Relaxed structures: P63/mmc MoS2(0001) on P4/nmm BiOF(001)

5 cells of MoS2(0001) on 3 of BiOF(001), with [1-100] along [110]; the film is strained by −0.3% and −4.1% in the plane and +1.6% along its normal. The learned potential PET-MAD placed the film on the substrate, for up to three pairs of terminations. DFT then relaxed up to 6 Å on each side of the interface, with the rest of the substrate held and the rest of the film rigid, and the same atoms of each slab alone.

The strained slab of P63/mmc MoS2(0001) alone (20 Mo and 40 S atoms), relaxed in r2SCAN+rVV10:
60
Lattice="3.7289 3.7289 0 -7.4578 3.7289 0 0 0 35.84" pbc="T T F"
S -1.232 1.449 7.002
S 1.751 2.194 7.002
S -3.47 3.686 7.002
S -0.487 4.432 7.002
S -2.724 6.67 7.002
Mo -2.966 1.952 8.578
Mo 0.017 2.698 8.578
Mo 3 3.444 8.578
Mo -5.203 4.19 8.578
Mo -2.22 4.936 8.578
S -1.235 1.448 10.154
S 1.748 2.193 10.154
S -3.473 3.686 10.154
S -0.49 4.431 10.154
S -2.726 6.668 10.154
S -2.935 1.982 13.193
S 0.048 2.727 13.193
S 3.031 3.473 13.193
S -5.173 4.219 13.193
S -2.189 4.965 13.193
Mo -1.203 1.476 14.77
Mo 1.78 2.221 14.77
Mo -3.44 3.713 14.77
Mo -0.457 4.459 14.77
Mo -2.695 6.696 14.77
S -2.936 1.981 16.346
S 0.047 2.727 16.346
S 3.03 3.473 16.346
S -5.173 4.219 16.346
S -2.19 4.964 16.346
S -1.2 1.48 19.493
S 1.783 2.225 19.493
S -3.437 3.717 19.493
S -0.454 4.463 19.493
S -2.691 6.7 19.493
Mo -2.931 1.985 21.07
Mo 0.052 2.731 21.07
Mo 3.035 3.477 21.07
Mo -5.168 4.222 21.07
Mo -2.185 4.968 21.07
S -1.198 1.48 22.646
S 1.785 2.226 22.646
S -3.436 3.717 22.646
S -0.452 4.463 22.646
S -2.69 6.7 22.646
S -2.907 2.009 25.686
S 0.076 2.755 25.686
S 3.059 3.5 25.686
S -5.145 4.246 25.686
S -2.162 4.992 25.686
Mo -1.176 1.5 27.262
Mo 1.807 2.246 27.262
Mo -3.414 3.738 27.262
Mo -0.43 4.484 27.262
Mo -2.668 6.721 27.262
S -2.908 2.006 28.838
S 0.075 2.752 28.838
S 3.058 3.498 28.838
S -5.146 4.244 28.838
S -2.162 4.989 28.838
